Relaxed structures from a DFT study of one In atom on free-standing monolayer 1H-MoS2 with a 21.8° tilt boundary of pentagons and heptagons, with S-S bonds

They can include metastable forms and reference structures, such as a clean host or a free molecule. Learned potentials proposed many of the starting structures, and made any amorphous part.

A slab (InMo40S80, net moment 1 μB), relaxed in r2SCAN+rVV10:
121
Lattice="16.932 0 0 0 20.971 0 0 0 17" pbc="T T F"
S 15.118 1.042 5.816
S 6.645 1.052 5.806
S 5.455 9.043 5.825
S 13.92 9.043 5.825
S 5.45 11.924 5.821
S 13.916 11.927 5.823
S 4.184 17.909 5.849
S 12.647 17.906 5.843
S 6.629 19.923 5.806
S 15.098 19.914 5.801
S 3.723 0.013 5.864
S 12.191 0.007 5.866
S 1.243 1.802 5.934
S 9.7 1.783 5.929
S 4.206 3.071 5.853
S 12.674 3.059 5.857
S 7.274 4.028 5.884
S 15.743 4.023 5.891
S 1.8 5.027 5.886
S 10.264 5.015 5.885
S 4.809 6.075 5.896
S 13.275 6.068 5.897
S 7.92 7.183 5.908
S 16.384 7.182 5.91
S 2.359 8.209 5.86
S 10.827 8.204 5.86
S 8.395 10.483 5.924
S 16.863 10.482 5.927
S 2.356 12.761 5.858
S 10.816 12.763 5.854
S 7.908 13.785 5.902
S 16.382 13.783 5.909
S 4.795 14.897 5.891
S 13.256 14.898 5.891
S 1.79 15.948 5.884
S 10.244 15.957 5.878
S 7.255 16.942 5.876
S 15.724 16.933 5.893
S 9.684 19.201 5.928
S 1.222 19.207 5.952
Mo 1.985 0.04 7.448
Mo 10.442 0.008 7.442
Mo 4.822 1.421 7.444
Mo 13.291 1.412 7.449
Mo 7.906 2.302 7.442
Mo 2.425 3.302 7.448
Mo 10.885 3.285 7.444
Mo 5.439 4.375 7.443
Mo 13.903 4.368 7.446
Mo 0.024 5.415 7.445
Mo 8.488 5.412 7.442
Mo 2.978 6.416 7.443
Mo 11.443 6.406 7.442
Mo 6.088 7.396 7.44
Mo 14.552 7.393 7.441
Mo 0.603 8.67 7.44
Mo 9.068 8.67 7.438
Mo 3.75 9.327 7.439
Mo 12.215 9.326 7.437
Mo 6.489 10.486 7.437
Mo 14.954 10.487 7.437
Mo 3.747 11.642 7.437
Mo 12.209 11.646 7.434
Mo 0.602 12.295 7.439
Mo 9.06 12.299 7.434
Mo 6.077 13.575 7.435
Mo 14.544 13.58 7.437
Mo 2.969 14.556 7.443
Mo 11.424 14.563 7.435
Mo 0.022 15.547 7.444
Mo 8.47 15.559 7.434
Mo 5.421 16.6 7.438
Mo 13.869 16.599 7.44
Mo 2.41 17.673 7.445
Mo 10.863 17.689 7.439
Mo 7.887 18.665 7.436
Mo 16.35 18.659 7.442
Mo 13.268 19.546 7.437
Mo 4.805 19.556 7.442
Mo 16.382 2.303 7.451
S 8.396 10.486 8.948
S 1.237 19.201 8.947
S 9.68 19.197 8.948
S 3.733 0.013 9.025
S 12.186 0 9.02
S 1.247 1.806 8.965
S 9.699 1.783 8.955
S 4.212 3.072 9.037
S 12.668 3.063 9.037
S 7.276 4.028 9
S 15.742 4.032 9.005
S 1.801 5.032 9.005
S 10.263 5.018 9
S 4.811 6.077 8.989
S 13.274 6.073 8.989
S 7.92 7.185 8.972
S 16.383 7.186 8.974
S 2.36 8.214 9.022
S 10.826 8.208 9.018
S 16.861 10.483 8.951
S 13.912 11.926 9.048
S 2.357 12.754 9.021
S 10.815 12.762 9.013
S 7.909 13.785 8.965
S 16.378 13.774 8.97
S 4.803 14.894 8.984
S 13.249 14.891 8.981
S 1.794 15.942 9.005
S 10.241 15.953 8.992
S 7.258 16.94 8.995
S 15.715 16.915 9.001
S 4.196 17.905 9.033
S 12.64 17.907 9.033
S 15.094 19.954 9.036
S 6.649 1.049 9.076
S 15.121 1.085 9.11
S 5.456 9.047 9.052
S 13.919 9.047 9.051
S 5.451 11.925 9.05
S 6.634 19.919 9.072
In 16.501 18.604 11.199

A slab (InMo40S80, net moment 1 μB), relaxed in r2SCAN+rVV10:
121
Lattice="16.932 0 0 0 20.971 0 0 0 17" pbc="T T F"
S 6.602 1.038 5.86
S 15.078 1.049 5.892
S 4.183 3.059 5.936
S 12.656 3.062 5.931
S 2.368 8.198 5.946
S 10.828 8.199 5.942
S 5.462 9.041 5.906
S 13.923 9.044 5.905
S 5.462 11.929 5.906
S 13.923 11.926 5.905
S 2.368 12.773 5.946
S 10.828 12.771 5.942
S 4.183 17.911 5.936
S 12.657 17.908 5.931
S 6.602 19.933 5.86
S 15.078 19.922 5.892
S 3.697 0 5.951
S 12.15 0 5.965
S 1.208 1.783 6.027
S 9.684 1.795 5.995
S 7.269 3.982 5.978
S 15.726 4.03 5.97
S 1.792 5.015 5.967
S 10.256 5.011 5.96
S 4.812 6.06 5.98
S 13.27 6.071 5.976
S 7.92 7.165 5.986
S 16.387 7.182 5.989
S 8.406 10.485 6.009
S 16.871 10.485 6.01
S 7.92 13.806 5.986
S 16.387 13.789 5.989
S 4.812 14.911 5.98
S 13.27 14.899 5.976
S 1.792 15.956 5.967
S 10.257 15.959 5.96
S 15.726 16.941 5.97
S 7.27 16.989 5.978
S 1.208 19.187 6.027
S 9.684 19.176 5.995
Mo 1.961 -0.001 7.528
Mo 10.368 0 7.526
Mo 4.796 1.412 7.53
Mo 13.257 1.419 7.526
Mo 7.924 2.236 7.523
Mo 16.335 2.31 7.53
Mo 2.407 3.294 7.532
Mo 10.87 3.281 7.523
Mo 5.429 4.351 7.525
Mo 13.887 4.371 7.525
Mo 0.019 5.412 7.527
Mo 8.485 5.388 7.521
Mo 2.978 6.395 7.525
Mo 11.437 6.396 7.52
Mo 6.092 7.382 7.52
Mo 14.552 7.39 7.521
Mo 0.606 8.667 7.521
Mo 9.068 8.659 7.518
Mo 3.761 9.32 7.519
Mo 12.221 9.321 7.517
Mo 6.499 10.485 7.518
Mo 14.96 10.485 7.519
Mo 12.221 11.65 7.517
Mo 3.761 11.65 7.519
Mo 0.606 12.303 7.521
Mo 9.068 12.312 7.518
Mo 6.092 13.588 7.52
Mo 14.552 13.581 7.521
Mo 2.978 14.576 7.525
Mo 11.438 14.574 7.52
Mo 0.019 15.558 7.527
Mo 8.486 15.582 7.521
Mo 5.429 16.62 7.526
Mo 13.887 16.6 7.525
Mo 2.407 17.676 7.532
Mo 10.87 17.689 7.524
Mo 7.924 18.735 7.524
Mo 16.335 18.661 7.53
Mo 4.796 19.558 7.53
Mo 13.257 19.552 7.526
S 1.204 1.787 9.038
S 8.406 10.485 9.026
S 16.869 10.485 9.03
S 1.204 19.183 9.039
S 3.702 0 9.11
S 12.145 0 9.088
S 9.684 1.798 9.053
S 4.193 3.066 9.121
S 12.652 3.067 9.118
S 7.273 3.985 9.067
S 15.721 4.038 9.087
S 1.792 5.025 9.088
S 10.256 5.015 9.082
S 4.816 6.065 9.066
S 13.267 6.076 9.067
S 7.92 7.167 9.052
S 16.384 7.187 9.056
S 2.368 8.204 9.097
S 10.827 8.202 9.094
S 5.463 9.043 9.131
S 13.92 9.046 9.132
S 5.463 11.928 9.131
S 13.92 11.924 9.132
S 2.368 12.766 9.097
S 10.827 12.768 9.095
S 7.921 13.804 9.052
S 16.384 13.783 9.056
S 4.816 14.905 9.066
S 13.267 14.895 9.068
S 1.792 15.945 9.088
S 10.256 15.956 9.082
S 15.722 16.933 9.087
S 7.274 16.986 9.067
S 4.193 17.905 9.121
S 12.652 17.904 9.118
S 9.684 19.173 9.053
S 6.609 1.038 9.191
S 15.078 1.06 9.173
S 6.608 19.932 9.192
S 15.078 19.911 9.173
In 0.324 0 11.14

A slab (InMo40S80, net moment 1 μB), relaxed in r2SCAN+rVV10:
121
Lattice="16.932 0 0 0 20.971 0 0 0 17" pbc="T T F"
S 2.374 8.18 6.604
S 10.815 8.177 6.611
S 5.473 9.026 6.555
S 13.915 9.032 6.556
S 16.866 10.488 6.649
S 5.474 11.948 6.56
S 13.915 11.945 6.562
S 2.374 12.792 6.611
S 10.816 12.799 6.619
S 10.256 4.971 6.739
S 4.815 6.028 6.711
S 13.259 6.038 6.728
S 7.922 7.151 6.685
S 16.388 7.194 6.686
S 8.407 10.488 6.661
S 7.923 13.821 6.694
S 16.389 13.78 6.696
S 4.816 14.941 6.722
S 13.261 14.935 6.74
S 6.608 1.043 6.78
S 4.169 3.027 6.808
S 7.269 3.979 6.766
S 1.81 4.986 6.765
S 1.811 15.98 6.775
S 10.257 16 6.751
S 7.27 16.988 6.776
S 4.172 17.938 6.816
S 6.608 19.921 6.783
S 9.713 1.727 6.915
S 12.682 3.005 6.873
S 15.732 4.043 6.862
S 15.734 16.927 6.873
S 12.684 17.965 6.882
S 9.712 19.242 6.921
S 3.679 20.968 6.894
S 12.26 -0.002 7.006
S 15.123 1.079 7.059
S 1.184 1.775 7.072
S 1.188 19.186 7.074
S 15.127 19.889 7.058
Mo 6.092 7.402 8.206
Mo 14.546 7.426 8.215
Mo 0.616 8.706 8.178
Mo 9.062 8.679 8.186
Mo 3.759 9.332 8.156
Mo 12.206 9.329 8.162
Mo 6.497 10.485 8.165
Mo 14.95 10.486 8.161
Mo 3.759 11.637 8.161
Mo 12.206 11.644 8.167
Mo 0.617 12.265 8.185
Mo 9.063 12.291 8.193
Mo 14.547 13.547 8.225
Mo 6.093 13.567 8.216
Mo 5.442 4.377 8.323
Mo 8.474 5.423 8.274
Mo 0.044 5.519 8.3
Mo 2.992 6.441 8.253
Mo 11.419 6.431 8.25
Mo 2.993 14.527 8.264
Mo 11.421 14.542 8.262
Mo 0.046 15.452 8.311
Mo 8.476 15.547 8.286
Mo 5.443 16.591 8.333
Mo 4.803 1.419 8.439
Mo 7.9 2.305 8.386
Mo 2.433 3.349 8.427
Mo 10.852 3.313 8.381
Mo 13.879 4.448 8.381
Mo 13.881 16.525 8.393
Mo 2.435 17.618 8.435
Mo 10.853 17.66 8.391
Mo 7.9 18.663 8.393
Mo 4.803 19.548 8.443
Mo 10.455 0.002 8.494
Mo 13.259 1.47 8.6
Mo 16.33 2.514 8.587
Mo 16.336 18.461 8.593
Mo 13.26 19.504 8.605
Mo 2.039 20.966 8.565
S 8.384 10.483 9.694
S 16.851 10.483 9.687
In 16.448 0.005 9.757
S 4.825 6.138 9.803
S 13.233 6.199 9.825
S 7.91 7.233 9.753
S 16.386 7.317 9.761
S 2.373 8.284 9.774
S 10.812 8.269 9.776
S 5.453 9.068 9.786
S 13.899 9.086 9.791
S 5.454 11.897 9.791
S 13.901 11.882 9.796
S 2.374 12.682 9.781
S 10.813 12.7 9.784
S 7.912 13.734 9.762
S 16.387 13.652 9.771
S 4.827 14.83 9.814
S 13.236 14.773 9.837
S 9.678 1.834 9.933
S 7.276 4.082 9.883
S 10.227 5.106 9.858
S 1.819 5.159 9.886
S 1.821 15.81 9.897
S 10.229 15.867 9.869
S 7.277 16.889 9.894
S 9.677 19.143 9.938
S 6.664 1.058 10.033
S 4.244 3.139 9.986
S 12.574 3.231 10.027
S 15.741 4.354 9.961
S 15.744 16.624 9.971
S 12.575 17.746 10.036
S 4.245 17.831 9.995
S 6.663 19.913 10.037
S 3.8 0 10.088
S 12.17 0.003 10.135
S 1.348 1.95 10.103
S 1.35 19.018 10.106
S 14.91 1.675 10.441
S 14.913 19.305 10.445

A slab (InMo40S80, net moment 1 μB), relaxed in r2SCAN+rVV10:
121
Lattice="16.932 0 0 0 20.971 0 0 0 17" pbc="T T F"
In 0.344 -0.001 5.879
S 15.101 1.059 7.842
S 15.102 19.912 7.842
S 3.733 0 7.901
S 12.182 0 7.908
S 6.644 1.05 7.854
S 4.207 3.073 7.894
S 12.655 3.067 7.897
S 7.27 4.032 7.934
S 15.727 4.037 7.928
S 1.795 5.031 7.93
S 10.255 5.022 7.937
S 4.806 6.08 7.948
S 13.264 6.077 7.949
S 2.358 8.215 7.917
S 10.822 8.211 7.92
S 5.453 9.047 7.887
S 13.916 9.046 7.887
S 5.453 11.923 7.886
S 13.916 11.925 7.887
S 2.358 12.755 7.917
S 10.822 12.76 7.92
S 4.806 14.89 7.948
S 13.265 14.894 7.949
S 1.794 15.939 7.93
S 10.255 15.949 7.937
S 7.269 16.937 7.933
S 15.727 16.934 7.928
S 4.207 17.897 7.894
S 12.655 17.904 7.897
S 6.643 19.919 7.854
S 1.226 1.788 7.978
S 9.691 1.782 7.977
S 7.915 7.188 7.967
S 16.38 7.188 7.964
S 8.396 10.485 7.989
S 16.861 10.485 7.987
S 7.915 13.782 7.967
S 16.38 13.782 7.964
S 1.227 19.182 7.978
S 9.69 19.19 7.978
Mo 1.99 -0.001 9.485
Mo 10.44 0.001 9.486
Mo 4.814 1.419 9.484
Mo 13.274 1.417 9.487
Mo 7.897 2.304 9.489
Mo 16.354 2.312 9.484
Mo 2.422 3.3 9.484
Mo 10.875 3.287 9.49
Mo 5.432 4.373 9.49
Mo 13.891 4.37 9.49
Mo 0.018 5.412 9.49
Mo 8.481 5.414 9.495
Mo 2.972 6.413 9.492
Mo 11.435 6.409 9.497
Mo 6.083 7.395 9.498
Mo 14.547 7.393 9.497
Mo 0.601 8.671 9.498
Mo 9.066 8.671 9.5
Mo 3.749 9.327 9.501
Mo 12.212 9.327 9.502
Mo 6.489 10.485 9.501
Mo 14.954 10.485 9.5
Mo 3.749 11.644 9.501
Mo 12.213 11.644 9.502
Mo 0.601 12.299 9.498
Mo 9.066 12.299 9.5
Mo 6.083 13.575 9.498
Mo 14.547 13.578 9.497
Mo 2.972 14.557 9.492
Mo 11.435 14.562 9.497
Mo 0.018 15.558 9.49
Mo 8.481 15.557 9.495
Mo 5.432 16.597 9.49
Mo 13.891 16.601 9.49
Mo 2.422 17.67 9.484
Mo 10.875 17.685 9.49
Mo 7.896 18.664 9.49
Mo 16.355 18.659 9.484
Mo 4.813 19.551 9.484
Mo 13.274 19.554 9.487
S 1.23 1.783 10.985
S 9.692 1.778 11
S 15.731 4.027 11.046
S 1.795 5.018 11.048
S 4.803 6.072 11.04
S 13.267 6.069 11.041
S 7.914 7.183 11.03
S 16.382 7.181 11.026
S 8.397 10.485 11.013
S 16.864 10.485 11.011
S 7.915 13.787 11.03
S 16.382 13.789 11.026
S 4.802 14.898 11.04
S 13.267 14.901 11.041
S 1.795 15.951 11.048
S 15.731 16.944 11.046
S 1.231 19.187 10.985
S 9.69 19.195 11
S 3.727 0 11.065
S 12.187 0 11.063
S 6.638 1.049 11.121
S 15.1 1.049 11.12
S 4.197 3.064 11.078
S 12.659 3.061 11.081
S 7.266 4.027 11.051
S 10.256 5.016 11.052
S 2.357 8.206 11.077
S 10.822 8.205 11.08
S 5.453 9.044 11.115
S 13.919 9.043 11.113
S 5.453 11.926 11.115
S 13.919 11.928 11.113
S 2.357 12.764 11.077
S 10.823 12.765 11.08
S 10.256 15.955 11.052
S 7.266 16.942 11.051
S 4.197 17.905 11.078
S 12.659 17.91 11.081
S 6.636 19.92 11.121
S 15.1 19.922 11.12

A slab (InMo40S80, net moment 1 μB), relaxed in r2SCAN+rVV10:
121
Lattice="16.932 0 0 0 20.971 0 0 0 17" pbc="T T F"
S 3.721 0.011 5.938
S 12.181 0.012 5.94
S 6.631 1.061 5.882
S 15.091 1.064 5.884
S 4.189 3.076 5.924
S 12.652 3.073 5.921
S 10.248 5.028 5.949
S 2.35 8.219 5.924
S 10.815 8.218 5.92
S 5.446 9.056 5.887
S 13.913 9.055 5.887
S 5.447 11.939 5.887
S 13.913 11.941 5.888
S 2.351 12.775 5.923
S 10.817 12.778 5.921
S 4.192 17.917 5.924
S 12.655 17.924 5.922
S 6.632 19.932 5.882
S 15.096 19.937 5.884
S 1.222 1.792 6.019
S 9.685 1.788 6.002
S 7.258 4.039 5.951
S 15.724 4.041 5.955
S 1.788 5.029 5.955
S 4.795 6.083 5.961
S 13.26 6.082 5.96
S 7.907 7.195 5.971
S 16.376 7.194 5.975
S 8.389 10.497 5.987
S 16.857 10.498 5.99
S 7.909 13.8 5.972
S 16.377 13.802 5.976
S 4.797 14.911 5.962
S 13.262 14.915 5.961
S 1.789 15.963 5.954
S 10.25 15.969 5.951
S 7.261 16.955 5.952
S 15.727 16.959 5.957
S 1.227 19.197 6.017
S 9.685 19.206 6.003
Mo 1.983 0.006 7.518
Mo 10.434 0.012 7.518
Mo 4.807 1.431 7.519
Mo 13.267 1.431 7.516
Mo 7.89 2.317 7.512
Mo 16.345 2.328 7.519
Mo 2.415 3.311 7.519
Mo 10.867 3.299 7.512
Mo 5.424 4.385 7.512
Mo 13.884 4.383 7.512
Mo 0.011 5.425 7.512
Mo 8.473 5.426 7.506
Mo 2.965 6.425 7.509
Mo 11.427 6.421 7.504
Mo 6.076 7.407 7.503
Mo 14.541 7.405 7.504
Mo 0.595 8.684 7.504
Mo 9.059 8.683 7.5
Mo 3.743 9.338 7.501
Mo 12.206 9.339 7.498
Mo 6.482 10.497 7.499
Mo 14.948 10.498 7.5
Mo 3.743 11.656 7.5
Mo 12.206 11.657 7.499
Mo 0.595 12.312 7.504
Mo 9.06 12.312 7.5
Mo 6.077 13.587 7.504
Mo 14.542 13.591 7.504
Mo 2.967 14.569 7.509
Mo 11.43 14.575 7.505
Mo 0.012 15.571 7.512
Mo 8.475 15.569 7.507
Mo 5.426 16.609 7.513
Mo 13.887 16.614 7.513
Mo 2.417 17.68 7.518
Mo 10.87 17.698 7.513
Mo 7.891 18.678 7.514
Mo 16.352 18.675 7.519
Mo 4.808 19.563 7.519
Mo 13.27 19.567 7.517
S 1.218 1.798 9.024
S 9.684 1.795 9.025
S 7.908 7.2 9.034
S 16.373 7.201 9.037
S 8.39 10.497 9.012
S 16.854 10.498 9.014
S 7.91 13.794 9.035
S 16.374 13.794 9.037
S 1.224 19.19 9.026
S 9.685 19.201 9.026
S 3.727 0.011 9.102
S 12.176 0.013 9.096
S 6.637 1.063 9.149
S 4.199 3.084 9.109
S 12.647 3.081 9.105
S 7.263 4.045 9.068
S 15.719 4.053 9.075
S 1.788 5.043 9.071
S 10.247 5.035 9.064
S 4.799 6.092 9.054
S 13.257 6.09 9.052
S 2.351 8.226 9.084
S 10.815 8.223 9.08
S 5.446 9.059 9.115
S 13.909 9.059 9.113
S 5.447 11.934 9.114
S 13.91 11.937 9.114
S 2.352 12.767 9.084
S 10.816 12.773 9.081
S 4.8 14.902 9.054
S 13.259 14.907 9.053
S 1.789 15.949 9.072
S 10.25 15.961 9.065
S 7.264 16.949 9.07
S 15.723 16.947 9.074
S 4.201 17.909 9.109
S 12.651 17.916 9.106
S 6.637 19.932 9.149
S 15.093 1.076 9.162
S 15.098 19.927 9.16
In 0.334 0.011 11.118
